Relaxed structures from a DFT study of the aqueous equilibrium [WO2(C2H4O2)(OH)2(H2O)] ⇌ [WO2(C2H3O2)(OH)2(H2O)]⁻ + H⁺; ligand, in any protonation state: acetate

They can include metastable forms and fragments. Learned potentials proposed many of the starting structures.

A dissolved species (2 C, 6 H, 6 O and 1 W atoms, singlet), relaxed in B3LYP-D4 in a continuum of water:
15
pbc="F F F"
W -0.049 -0.893 1.321
O -1.058 -0.101 -0.55
C -0.621 1.062 -0.304
C -0.874 2.241 -1.169
O 0.103 1.152 0.759
H 0.011 2.374 -1.815
H -0.985 3.146 -0.556
H -1.755 2.075 -1.801
O 1.308 -0.855 2.394
O -1.437 -0.715 2.331
O -0.314 -2.696 0.779
O 1.56 -0.93 -0.379
H 0.403 -3.171 0.326
H 2.4 -1.341 -0.116
H 1.308 -1.348 -1.219

A dissolved species (2 C, 8 H, 7 O and 1 W atoms, singlet), relaxed in B3LYP-D4 in a continuum of water:
18
pbc="F F F"
W 0.967 -0.222 1.66
O -1.521 1.006 -0.61
C -0.786 0.082 -1.169
C -1.136 -0.264 -2.579
O 0.158 -0.463 -0.568
H -0.634 -1.189 -2.886
H -2.227 -0.355 -2.685
H -0.807 0.564 -3.227
O -0.666 -1.136 2.043
O -0.288 1.361 1.608
O 1.877 -1.796 1.058
O 1.639 -0.144 3.234
O 2.175 0.969 0.767
H -1.45 -1.094 1.473
H 0.174 2.207 1.49
H 1.943 1.379 -0.082
H -1.143 1.218 0.319
H 1.725 -2.123 0.156

A dissolved species (2 C, 4 H, 5 O and 1 W atoms, singlet), relaxed in B3LYP-D4 in a continuum of water:
12
pbc="F F F"
W 1.382 1.058 -0.027
O 0.307 -0.326 1.183
C -0.628 -0.508 0.323
C -1.743 -1.456 0.536
O -0.482 0.186 -0.74
H -2.626 -1.14 -0.033
H -1.414 -2.439 0.156
H -1.962 -1.554 1.607
O 1.551 2.271 1.184
O 2.846 0.155 -0.107
O 1.328 2.091 -1.607
H 1.441 1.664 -2.475

A dissolved species (2 C, 8 H, 7 O and 1 W atoms, singlet), relaxed in B3LYP-D4 in a continuum of water:
18
pbc="F F F"
W 0.736 1.718 0.516
O -0.724 -1.54 0.892
C -0.446 -1.29 -0.361
C -0.735 -2.397 -1.321
O 0.03 -0.201 -0.725
H -0.455 -2.108 -2.34
H -0.178 -3.296 -1.013
H -1.808 -2.643 -1.275
O -1.012 2.304 -0.007
O 1.498 2.029 -1.213
O 2.118 0.517 1.059
O 1.273 3.154 1.28
O -0.263 0.743 1.975
H -0.545 -0.7 1.449
H -1.71 1.673 -0.245
H 1.359 1.374 -1.917
H 2.011 -0.446 1.11
H -1.148 1.108 2.135

A dissolved species (2 C, 8 H, 7 O and 1 W atoms, singlet), relaxed in B3LYP-D4 in a continuum of water:
18
pbc="F F F"
W 0.066 1.629 0.166
O 0.001 -0.042 -0.974
C 0.47 -1.262 -1.03
C 0.196 -1.977 -2.321
O 1.088 -1.785 -0.095
H 0.633 -1.402 -3.152
H 0.612 -2.991 -2.302
H -0.892 -2.017 -2.487
O -0.176 2.605 1.797
O -1.005 2.572 -0.819
O 0.988 0.142 1.646
O 1.656 2.11 -0.32
O -1.814 0.474 0.958
H 0.455 2.464 2.521
H -1.726 -0.492 1.009
H -2.113 0.759 1.838
H 1.125 -0.718 1.148
H 0.436 -0.069 2.417

A dissolved species (2 C, 8 H, 7 O and 1 W atoms, singlet), relaxed in B3LYP-D4 in a continuum of water:
18
pbc="F F F"
W -1.359 -0.193 1.259
O 0.397 -1.929 -1.193
C 0.825 -0.695 -1.126
C 1.948 -0.343 -2.043
O 0.346 0.129 -0.325
H 1.872 -0.901 -2.986
H 1.969 0.739 -2.22
H 2.888 -0.638 -1.546
O 0.205 -0.312 2.383
O -2.568 -0.132 2.493
O -1.428 -1.851 0.666
O -2.331 0.702 -0.148
O -0.792 2.033 1.581
H -0.336 -2.065 -0.508
H 1.084 -0.288 1.974
H -1.879 0.9 -0.984
H 0.112 2.212 1.889
H -0.954 2.633 0.834

A dissolved species (2 C, 6 H, 6 O and 1 W atoms, singlet), relaxed in B3LYP-D4 in a continuum of water:
15
pbc="F F F"
W -0.698 -1.201 -0.871
O 0.815 0.507 -0.62
C -0.029 1.146 0.068
C 0.224 2.484 0.662
O -1.152 0.535 0.257
H 1.082 2.965 0.178
H 0.445 2.339 1.733
H -0.678 3.107 0.586
O 0.346 -1.689 1.15
O -1.285 -0.589 -2.372
O -1.978 -2.195 -0.263
O 0.688 -2.372 -1.437
H 1.096 -2.214 -2.305
H -0.134 -1.446 1.96
H 1.259 -1.378 1.275

A dissolved species (2 C, 6 H, 6 O and 1 W atoms, singlet), relaxed in B3LYP-D4 in a continuum of water:
15
pbc="F F F"
W -1.814 -0.04 -0.183
O 0.149 -0.514 0.621
C 1.355 -0.28 0.368
C 2.431 -0.89 1.197
O 1.714 0.511 -0.591
H 2.118 -1.879 1.552
H 3.372 -0.945 0.635
H 2.583 -0.239 2.075
O -2.035 -1.741 -0.44
O -0.611 1.127 -1.264
O -3.287 0.581 -1.205
O -2.27 0.41 1.43
H -3.6 1.494 -1.087
H -0.967 1.524 -2.075
H 0.861 0.882 -1.033

A dissolved species (2 C, 8 H, 7 O and 1 W atoms, singlet), relaxed in B3LYP-D4 in a continuum of water:
18
pbc="F F F"
W -1.418 -0.904 -0.24
O 0.058 0.654 0.132
C 1.152 0.712 0.816
C 1.864 2.038 0.813
O 1.606 -0.267 1.448
H 1.183 2.815 1.191
H 2.122 2.306 -0.224
H 2.773 2.006 1.427
O 0.184 -1.718 -1.565
O -1.587 0.206 -1.813
O -2.569 0.041 0.92
O -0.376 -1.858 1.013
O -2.51 -2.153 -0.668
H 0.482 -1.395 1.288
H -2.202 -0.118 -2.492
H 0.463 -1.136 -2.293
H 0.992 -2.048 -1.136
H -2.216 0.82 1.385

A dissolved species with 12 outer waters (2 C, 32 H, 19 O and 1 W atoms, singlet), relaxed in B3LYP-D4 in a continuum of water:
54
pbc="F F F"
W 1.528 -0.68 2.18
O 2.612 -2.307 -0.743
C 2.088 -1.166 -1.098
C 2.105 -0.858 -2.559
O 1.582 -0.388 -0.266
H 1.094 -1.044 -2.955
H 2.334 0.205 -2.711
H 2.822 -1.495 -3.091
O 3.149 0.351 1.936
O 1.489 -0.677 3.91
O 2.175 -2.281 1.783
O -0.283 -1.078 1.723
O 0.706 1.371 1.971
H 2.5 -2.428 0.265
H 3.287 0.914 1.13
H -1.114 -0.561 1.964
H 1.29 2.174 1.958
H -0.16 1.637 1.567
O -1.1 -1.562 -4.808
H -1.055 -0.858 -5.475
H -0.197 -1.915 -4.77
O 2.314 3.538 1.962
H 2.898 3.275 2.717
H 1.941 4.404 2.183
O -3.269 -3.65 0.508
H -3.681 -4.192 -0.181
H -2.42 -3.32 0.108
O 3.863 2.238 3.787
H 3.418 2.076 4.633
H 3.64 1.455 3.226
O 3.432 2.101 -0.135
H 3.022 2.795 0.425
H 2.727 1.815 -0.738
O -0.968 -2.599 -0.468
H -1.236 -1.924 -1.135
H -0.667 -2.068 0.306
O -4.309 0.038 -1.595
H -4.93 -0.319 -2.248
H -3.41 -0.225 -1.921
O -4.461 -1.177 0.892
H -4.097 -2.083 0.749
H -4.455 -0.762 -0.003
O -1.766 -0.66 -2.28
H -1.535 -0.941 -3.196
H -1.189 0.113 -2.078
O -0.164 1.413 -1.437
H 0.29 1.991 -2.069
H 0.541 0.882 -0.999
O -2.522 0.187 2.247
H -2.354 0.988 1.706
H -3.238 -0.307 1.768
O -1.525 2.259 0.722
H -1.117 2.083 -0.163
H -1.625 3.22 0.795

A dissolved species with 12 outer waters (2 C, 32 H, 19 O and 1 W atoms, singlet), relaxed in B3LYP-D4 in a continuum of water:
54
pbc="F F F"
W -0.088 -0.375 -1.085
O 1.709 -1.921 -3.629
C 2.186 -0.721 -3.404
C 3.35 -0.324 -4.25
O 1.689 0.041 -2.56
H 4.071 -1.151 -4.316
H 2.98 -0.12 -5.268
H 3.825 0.579 -3.847
O 1.432 -0.852 -0.028
O -1.317 -0.453 0.166
O -0.291 -1.923 -1.93
O -0.953 0.712 -2.366
O 0.595 1.658 -0.429
H 0.905 -2.079 -3.038
H 2.338 -0.438 -0.079
H -0.821 1.676 -2.587
H 1.204 1.745 0.354
H -0.139 2.316 -0.304
O -0.747 -4.183 -0.365
H 0.036 -4.743 -0.481
H -0.575 -3.392 -0.926
O 3.813 0.351 0.037
H 3.46 0.991 0.7
H 4.471 -0.177 0.513
O -1.522 3.335 -0.219
H -2.316 2.744 -0.125
H -1.609 4.031 0.448
O -1.171 -3.472 2.241
H -1.218 -4.274 2.783
H -1.006 -3.787 1.315
O -1.366 1.224 2.431
H -1.287 2.122 2.073
H -1.306 0.646 1.638
O 1.211 -1.997 2.471
H 0.372 -2.509 2.475
H 1.282 -1.646 1.554
O 1.059 0.515 3.576
H 1.121 -0.423 3.264
H 0.16 0.794 3.283
O -3.352 -1.904 1.39
H -2.715 -1.395 0.844
H -2.759 -2.521 1.868
O 2.29 1.919 1.651
H 1.896 1.421 2.423
H 2.455 2.822 1.961
O -3.491 1.458 -0.166
H -2.826 0.751 -0.273
H -3.866 1.267 0.722
O -0.837 3.328 -2.886
H -1.083 3.563 -1.962
H 0.062 3.672 -3.003
O -4.124 0.572 2.473
H -3.969 -0.363 2.206
H -3.217 0.891 2.665

A dissolved species with 12 outer waters (2 C, 32 H, 19 O and 1 W atoms, singlet), relaxed in B3LYP-D4 in a continuum of water:
54
pbc="F F F"
W -0.21 1.327 -1.033
O -0.78 0.024 -2.529
C -0.67 -1.208 -2.906
C -0.993 -1.475 -4.346
O -0.339 -2.125 -2.125
H -0.42 -0.789 -4.988
H -0.78 -2.517 -4.61
H -2.062 -1.262 -4.508
O -0.044 2.002 0.712
O -1.007 2.682 -1.772
O 0.32 -0.638 -0.048
O 1.439 1.42 -1.603
O -2.235 0.584 -0.291
H 0.617 1.642 1.378
H -2.431 -0.382 -0.433
H -2.372 0.727 0.689
H 0.085 -1.394 -0.644
H 0 -0.828 0.869
O 5.055 2.24 1.504
H 4.531 1.569 1.002
H 5.907 1.815 1.684
O 3.613 -2.234 -0.063
H 3.198 -2.662 0.701
H 3.112 -2.571 -0.847
O -2.828 -2.027 -0.669
H -3.122 -2.536 0.102
H -2.002 -2.446 -0.97
O -0.269 -0.804 2.583
H 0.519 -0.223 2.73
H -0.137 -1.598 3.123
O 3.384 0.469 0.229
H 3.477 -0.508 0.094
H 2.776 0.782 -0.474
O 1.74 0.97 2.362
H 2.249 1.592 2.937
H 2.376 0.705 1.649
O -1.655 3.217 3.467
H -2.045 3.268 4.352
H -1.97 2.358 3.105
O 2.292 -3.104 -2.306
H 1.347 -2.847 -2.288
H 2.288 -4.068 -2.412
O 3.418 2.701 3.664
H 4.099 2.561 2.958
H 3.815 2.344 4.473
O -2.461 0.778 2.363
H -3.269 0.393 2.737
H -1.732 0.141 2.574
O -4.255 1.568 -1.981
H -5.005 1.869 -1.447
H -3.555 1.342 -1.329
O -4.533 -1.132 -2.776
H -3.976 -1.539 -2.083
H -4.5 -0.175 -2.561

A dissolved species with 12 outer waters (2 C, 32 H, 19 O and 1 W atoms, singlet), relaxed in B3LYP-D4 in a continuum of water:
54
pbc="F F F"
W 0.261 1.179 -1.043
O -0.331 -0.387 -2.233
C -0.103 -1.657 -2.375
C -0.799 -2.306 -3.535
O 0.653 -2.293 -1.62
H -0.323 -1.953 -4.464
H -0.717 -3.398 -3.477
H -1.853 -1.996 -3.564
O 0.546 2.135 0.554
O -0.626 2.404 -1.913
O 1.033 -0.497 0.241
O 1.847 1.209 -1.797
O -1.616 0.478 -0.119
H 1.05 1.788 1.368
H -1.937 -0.466 -0.229
H -1.82 0.742 0.82
H 0.988 -1.332 -0.294
H 0.566 -0.648 1.11
O -0.152 -0.827 2.615
H -0.881 -0.172 2.626
H -0.571 -1.703 2.443
O -2.52 -1.992 -0.317
H -3.482 -2.006 -0.202
H -2.155 -2.471 0.468
O 4.107 -0.106 -0.869
H 3.894 -1.05 -0.907
H 3.299 0.343 -1.208
O -2.541 3.743 1.731
H -2.801 3.627 0.786
H -1.658 4.176 1.673
O 4.27 0.65 1.771
H 4.672 -0.089 2.252
H 4.222 0.348 0.829
O -2.171 1.173 2.399
H -2.293 2.153 2.235
H -3.042 0.848 2.674
O 0.43 -4.496 0.031
H 0.484 -3.822 -0.682
H 0.014 -5.268 -0.382
O -1.226 -3.216 1.765
H -0.608 -3.756 1.204
H -1.685 -3.845 2.341
O -3.087 3.402 -0.981
H -3.742 2.702 -1.125
H -2.248 3.033 -1.338
O 1.795 1.318 2.674
H 2.698 1.034 2.377
H 1.322 0.494 2.89
O 2.489 -0.221 -4.158
H 3.229 -0.786 -3.89
H 2.262 0.278 -3.346
O 0.009 4.738 1.241
H 0.273 3.835 0.949
H 0.577 4.93 2.002

A dissolved species (2 C, 7 H, 7 O and 1 W atoms, charge -1, singlet), relaxed in B3LYP-D4 in a continuum of water:
17
pbc="F F F"
W 1.642 -0.544 -0.92
O -1.919 -0.576 -0.533
C -1.276 -0.416 0.529
C -1.99 -0.23 1.845
O 0.01 -0.393 0.581
H -1.639 -0.984 2.566
H -1.733 0.759 2.256
H -3.078 -0.307 1.724
O 2.442 0.547 0.495
O 0.72 1.67 -1.355
O 2.837 -0.16 -2.133
O 2.079 -2.15 -0.394
O 0.171 -0.922 -2.103
H -0.727 -0.843 -1.676
H 0.787 2.261 -0.588
H -0.223 1.656 -1.587
H 1.898 0.631 1.293

A dissolved species (2 C, 5 H, 6 O and 1 W atoms, charge -1, singlet), relaxed in B3LYP-D4 in a continuum of water:
14
pbc="F F F"
W 1.894 0.257 0.9
O -0.585 -1.726 -0.718
C -0.878 -0.512 -0.626
C -2.158 0.021 -1.219
O -0.13 0.348 -0.028
H -2.704 -0.763 -1.758
H -2.789 0.422 -0.41
H -1.928 0.855 -1.899
O 3.204 0.117 2.042
O 2.617 0.911 -0.543
O 1.589 -1.609 0.692
O 0.971 1.629 1.91
H 0.786 -1.829 0.124
H 0.111 1.879 1.534

A dissolved species (2 C, 3 H, 5 O and 1 W atoms, charge -1, singlet), relaxed in B3LYP-D4 in a continuum of water:
11
pbc="F F F"
W 1.547 -1.367 0.723
O 0.648 1.193 -1.044
C -0.291 0.675 -0.459
C -1.711 1.153 -0.526
O -0.126 -0.399 0.318
H -2.349 0.341 -0.908
H -1.792 2.034 -1.173
H -2.061 1.393 0.491
O 2.242 -2.066 -0.73
O 1.16 -2.656 1.852
O 2.733 -0.301 1.455

A dissolved species (2 C, 5 H, 6 O and 1 W atoms, charge -1, singlet), relaxed in B3LYP-D4 in a continuum of water:
14
pbc="F F F"
W -1.042 -0.307 -2.122
O 0.562 -0.337 -0.014
C 0.46 0.401 0.973
C 1.418 0.367 2.123
O -0.519 1.272 1.09
H 1.713 1.39 2.4
H 2.3 -0.235 1.873
H 0.905 -0.077 2.992
O -0.837 -2.131 -1.523
O -2.132 -0.538 -3.473
O 0.409 0.431 -2.792
O -1.881 0.832 -1.019
H -0.228 -2.25 -0.776
H -1.129 1.183 0.267

A dissolved species (2 C, 5 H, 6 O and 1 W atoms, charge -1, singlet), relaxed in B3LYP-D4 in a continuum of water:
14
pbc="F F F"
W 1.756 0.471 0.11
O -0.511 0.919 0.364
C -0.86 -0.241 -0.022
C -2.301 -0.621 -0.145
O 0.069 -1.054 -0.331
H -2.643 -0.33 -1.153
H -2.43 -1.705 -0.037
H -2.909 -0.079 0.591
O 1.422 -0.159 1.931
O 3.123 -0.58 -0.134
O 2.36 2.069 0.451
O 1.311 0.89 -1.748
H 0.682 0.237 2.415
H 0.931 0.182 -2.291

A dissolved species (2 C, 5 H, 6 O and 1 W atoms, charge -1, singlet), relaxed in B3LYP-D4 in a continuum of water:
14
pbc="F F F"
W 1.726 0.539 0.248
O -0.638 1.117 0.235
C -0.912 -0.069 -0.093
C -2.315 -0.552 -0.288
O 0.069 -0.884 -0.245
H -2.563 -1.245 0.532
H -3.025 0.285 -0.284
H -2.389 -1.114 -1.23
O 1.192 -0.021 2.042
O 3.146 -0.459 0.087
O 2.239 2.138 0.707
O 1.454 0.951 -1.642
H 0.86 -0.924 2.156
H 1.157 0.237 -2.226

A dissolved species (2 C, 7 H, 7 O and 1 W atoms, charge -1, singlet), relaxed in B3LYP-D4 in a continuum of water:
17
pbc="F F F"
W 1.076 0.381 -1.559
O 0.19 -0.692 0.144
C -0.74 -0.528 1.016
C -0.935 -1.664 1.99
O -1.446 0.503 1.09
H -1.844 -1.525 2.588
H -0.062 -1.704 2.662
H -0.977 -2.622 1.451
O -0.425 2.059 -0.736
O -0.617 -0.158 -2.369
O 2.059 -1.001 -1.976
O 2.151 1.124 -0.104
O 1.5 1.582 -2.748
H -0.913 1.594 0.01
H 0.072 2.778 -0.314
H -1.124 -0.847 -1.914
H 2.037 0.719 0.769

A dissolved species (2 C, 7 H, 7 O and 1 W atoms, charge -1, singlet), relaxed in B3LYP-D4 in a continuum of water:
17
pbc="F F F"
W 1.242 1.437 0.246
O -0.698 0.415 -0.113
C -1.123 -0.775 -0.328
C -2.601 -0.912 -0.604
O -0.384 -1.789 -0.311
H -2.882 -0.253 -1.439
H -3.163 -0.576 0.282
H -2.87 -1.949 -0.837
O 1.924 -0.815 0.322
O 2.871 1.831 0.73
O 0.491 2.984 -0.04
O 1.514 0.994 -1.636
O 0.674 1.03 2.077
H 1.09 -1.342 0.1
H 2.179 -1.076 1.221
H 1.948 0.148 -1.826
H -0.213 0.646 2.155

A dissolved species (2 C, 5 H, 6 O and 1 W atoms, charge -1, singlet), relaxed in B3LYP-D4 in a continuum of water:
14
pbc="F F F"
W -1.282 0.76 -1.999
O 0.308 -0.695 -0.096
C 0.686 -0.174 0.955
C 1.608 -0.842 1.93
O 0.301 1.037 1.313
H 2.489 -0.204 2.097
H 1.094 -0.952 2.898
H 1.919 -1.825 1.557
O -1.961 -1.018 -1.72
O 0.316 0.796 -2.734
O -1.31 1.807 -0.55
O -2.404 1.449 -3.155
H -0.333 1.411 0.606
H -1.432 -1.55 -1.1

A dissolved species (2 C, 5 H, 6 O and 1 W atoms, charge -1, singlet), relaxed in B3LYP-D4 in a continuum of water:
14
pbc="F F F"
W 0.701 -0.284 -1.645
O 0.523 0.27 1.88
C -0.554 0.156 1.264
C -1.882 0.262 1.967
O -0.623 -0.059 -0.011
H -2.451 1.104 1.541
H -2.466 -0.653 1.785
H -1.747 0.413 3.045
O 2.032 -0.201 -0.234
O 0.016 1.17 -2.333
O 2.161 -0.582 -2.867
O -0.191 -1.719 -2.089
H 1.66 -0.001 0.666
H 2.82 0.124 -2.972

A dissolved species (2 C, 3 H, 5 O and 1 W atoms, charge -1, singlet), relaxed in B3LYP-D4 in a continuum of water:
11
pbc="F F F"
W 1.926 -0.919 0.489
O 0.398 0.287 0.162
C -0.831 -0.017 -0.262
C -1.73 1.176 -0.396
O -1.16 -1.168 -0.508
H -2.719 0.876 -0.763
H -1.271 1.901 -1.086
H -1.824 1.671 0.584
O 1.552 -2.098 1.734
O 3.279 0.066 1.02
O 2.38 -1.776 -0.975

A dissolved species (2 C, 7 H, 7 O and 1 W atoms, charge -1, singlet), relaxed in B3LYP-D4 in a continuum of water:
17
pbc="F F F"
W 0.821 1.463 -0.603
O 0.727 -2.087 -0.126
C 0.235 -1.407 0.803
C -0.383 -2.079 2.005
O 0.204 -0.121 0.8
H -0.183 -3.158 2.006
H -1.472 -1.911 1.98
H -0.002 -1.621 2.93
O 2.207 1.885 0.37
O 0.867 2.62 -1.907
O 1.478 -0.046 -1.612
O -0.635 2.293 0.428
O -1.199 0.557 -1.644
H 1.287 -0.93 -1.189
H -1.921 1.202 -1.717
H -1.042 0.24 -2.548
H -0.987 3.1 0.024

A dissolved species (2 C, 5 H, 6 O and 1 W atoms, charge -1, singlet), relaxed in B3LYP-D4 in a continuum of water:
14
pbc="F F F"
W -0.171 1.02 1.481
O 0.767 0.685 -0.518
C 0.78 -0.589 -0.409
C 1.307 -1.459 -1.498
O 0.286 -1.06 0.661
H 1.607 -2.438 -1.104
H 0.494 -1.609 -2.229
H 2.142 -0.968 -2.015
O -1.342 0.415 2.656
O -0.56 2.713 1.175
O 1.357 1.071 2.35
O -1.92 0.514 -0.076
H -1.958 1.129 -0.827
H -2.788 0.578 0.354

A dissolved species with 12 outer waters (2 C, 31 H, 19 O and 1 W atoms, charge -1, singlet), relaxed in B3LYP-D4 in a continuum of water:
53
pbc="F F F"
W -0.326 1.335 1.127
O -2.163 0.509 0.211
C -2.564 -0.565 -0.342
C -3.938 -0.556 -0.957
O -1.884 -1.631 -0.363
H -3.981 -1.241 -1.814
H -4.237 0.458 -1.252
H -4.648 -0.92 -0.195
O 0.254 -0.909 0.927
O 1.23 1.569 1.911
O -0.975 2.941 0.98
O 0.294 1.202 -0.722
O -1.22 0.698 2.734
H -0.491 -1.34 0.418
H 0.306 -1.375 1.78
H 0.942 0.485 -0.956
H -2.153 0.365 2.716
O 3.573 1.213 -2.851
H 3.485 1.137 -3.813
H 3.042 0.464 -2.485
O 3.406 -1.786 0.521
H 3.121 -1.4 1.387
H 3.261 -2.739 0.614
O 2.935 3.535 0.743
H 2.381 2.874 1.203
H 2.618 3.496 -0.185
O 1.852 3.167 -1.884
H 1.21 2.559 -1.447
H 2.532 2.548 -2.242
O -1.131 0.744 -3.048
H -0.743 0.977 -2.173
H -0.866 -0.191 -3.156
O 0.343 2.758 -4.331
H 0.879 3.032 -3.559
H -0.189 2.009 -3.979
O -0.219 -1.941 -2.594
H -0.302 -2.788 -3.058
H -0.848 -1.985 -1.842
O 2.656 -0.591 2.916
H 2.242 0.229 2.563
H 1.892 -1.067 3.297
O -3.69 -0.459 2.84
H -4.024 -0.466 3.75
H -3.306 -1.359 2.699
O -2.301 -2.787 2.318
H -2.134 -2.576 1.38
H -1.487 -2.499 2.782
O 2.039 -0.668 -1.596
H 1.357 -1.273 -1.965
H 2.48 -1.137 -0.845
O -0.03 -1.577 3.661
H -0.025 -1.789 4.607
H -0.455 -0.689 3.569

A dissolved species with 12 outer waters (2 C, 31 H, 19 O and 1 W atoms, charge -1, singlet), relaxed in B3LYP-D4 in a continuum of water:
53
pbc="F F F"
W 0.52 1.008 0.189
O -1.363 0.065 -0.415
C -1.856 -1.1 -0.584
C -3.262 -1.154 -1.124
O -1.229 -2.16 -0.322
H -3.312 -0.586 -2.065
H -3.938 -0.66 -0.408
H -3.589 -2.188 -1.289
O 1.137 -1.196 0.258
O 2.122 1.42 0.778
O -0.277 2.558 -0.059
O 0.983 0.662 -1.658
O -0.166 0.564 1.959
H 0.31 -1.738 0.131
H 1.616 -1.521 1.062
H 1.796 0.107 -1.835
H -1.13 0.385 2.101
O 4.258 -0.367 0.527
H 3.907 -1.052 1.132
H 3.599 0.353 0.625
O -1.84 3.082 -2.424
H -2.751 2.89 -2.106
H -1.28 2.95 -1.632
O 3.24 -0.747 -2.092
H 3.656 -0.697 -1.201
H 2.968 -1.691 -2.191
O -2.853 0.333 2.375
H -3.056 0.46 3.314
H -2.976 1.222 1.963
O 1.589 -0.042 3.958
H 2.237 0.691 3.853
H 0.889 0.176 3.292
O -0.86 0.793 -3.721
H -0.172 0.635 -3.036
H -1.302 1.601 -3.376
O 3.293 2.059 3.205
H 2.944 1.91 2.297
H 4.225 1.798 3.156
O 2.686 -1.911 2.355
H 2.327 -1.293 3.05
H 2.633 -2.803 2.728
O -4.325 2.474 -1.28
H -4.963 3.199 -1.357
H -3.909 2.592 -0.393
O -2.853 2.733 1.031
H -1.935 2.746 0.675
H -2.947 3.551 1.543
O 2.464 -3.381 -2.398
H 1.48 -3.488 -2.385
H 2.782 -3.909 -1.651
O -0.268 -3.625 -2.465
H -0.57 -4.543 -2.393
H -0.677 -3.162 -1.699

A dissolved species with 12 outer waters (2 C, 29 H, 18 O and 1 W atoms, charge -1, singlet), relaxed in B3LYP-D4 in a continuum of water:
50
pbc="F F F"
W 0.9 0.496 -0.668
O -1.257 0.521 0.428
C -1.261 -0.742 0.478
C -2.355 -1.527 1.121
O -0.248 -1.337 -0.027
H -2.568 -2.43 0.532
H -2 -1.849 2.114
H -3.26 -0.919 1.244
O 1.377 0.444 1.208
O 2.304 -0.304 -1.313
O 1.094 2.211 -0.912
O -0.32 0.267 -2.191
H 1.085 1.238 1.74
H -0.423 -0.65 -2.562
O -2.652 1.755 -2.106
H -1.868 1.156 -2.121
H -3.12 1.516 -1.291
O -1.007 3.945 -1.461
H -0.191 3.417 -1.328
H -1.674 3.261 -1.696
O -1.359 4.074 1.321
H -1.233 4.111 0.344
H -2.111 3.447 1.432
O 4.628 -0.512 2.32
H 5.56 -0.68 2.522
H 4.441 -1.062 1.519
O -0.439 -2.224 -3.272
H -0.248 -2.879 -2.563
H -1.315 -2.465 -3.607
O 1.195 -1.811 2.758
H 0.248 -1.946 2.909
H 1.243 -0.996 2.199
O 2.173 -3.799 1.086
H 1.766 -3.136 1.694
H 1.518 -3.912 0.366
O 0.653 2.659 2.527
H 0.321 2.49 3.421
H -0.069 3.171 2.075
O 0.165 -3.791 -0.994
H -0.534 -4.432 -0.791
H -0.103 -2.955 -0.539
O 4.032 -2.018 0.091
H 3.475 -1.419 -0.449
H 3.399 -2.703 0.419
O 0.065 2.179 -4.191
H -0.043 1.477 -3.511
H -0.146 2.996 -3.713
O -3.261 2.058 1.503
H -3.97 2.159 0.851
H -2.609 1.449 1.084

A dissolved species with 12 outer waters (2 C, 29 H, 18 O and 1 W atoms, charge -1, singlet), relaxed in B3LYP-D4 in a continuum of water:
50
pbc="F F F"
W 0.618 0.284 -1.434
O -1.292 1.573 -1.382
C -1.864 0.911 -2.312
C -3.242 1.263 -2.767
O -1.21 -0.055 -2.807
H -3.527 0.683 -3.653
H -3.946 1.053 -1.946
H -3.296 2.341 -2.98
O -0.522 -0.774 -0.272
O 1.592 -1.074 -1.972
O 1.493 1.151 -0.191
O 1.014 1.51 -2.863
H -0.935 -0.324 0.52
H 0.839 1.249 -3.806
O 2.248 -3.635 -1.203
H 2.102 -2.72 -1.534
H 2.252 -4.189 -1.999
O 0.374 -1.064 3.467
H 0.329 -2.033 3.272
H 1.181 -0.717 3.014
O -1.834 3.928 -0.108
H -2.731 3.927 0.257
H -1.771 3.096 -0.635
O 0.003 2.756 1.614
H -0.635 3.293 1.088
H 0.562 2.305 0.947
O 0.675 0.66 -5.417
H -0.255 0.721 -5.681
H 0.824 -0.299 -5.224
O 0.211 -3.717 2.8
H 0.036 -3.661 1.821
H -0.575 -4.142 3.174
O 2.487 0.273 2.316
H 2.188 0.535 1.421
H 2.283 1.059 2.877
O -0.205 -3.458 0.138
H -0.353 -2.492 -0.015
H 0.644 -3.641 -0.324
O -1.434 0.373 1.969
H -0.99 1.251 1.919
H -0.851 -0.158 2.564
O 1.591 2.422 3.88
H 1.053 1.888 4.509
H 0.965 2.684 3.172
O 1.232 -1.919 -4.619
H 0.453 -2.495 -4.644
H 1.35 -1.697 -3.669
O 0.097 0.7 5.522
H 0.179 -0.055 4.89
H 0.592 0.427 6.309
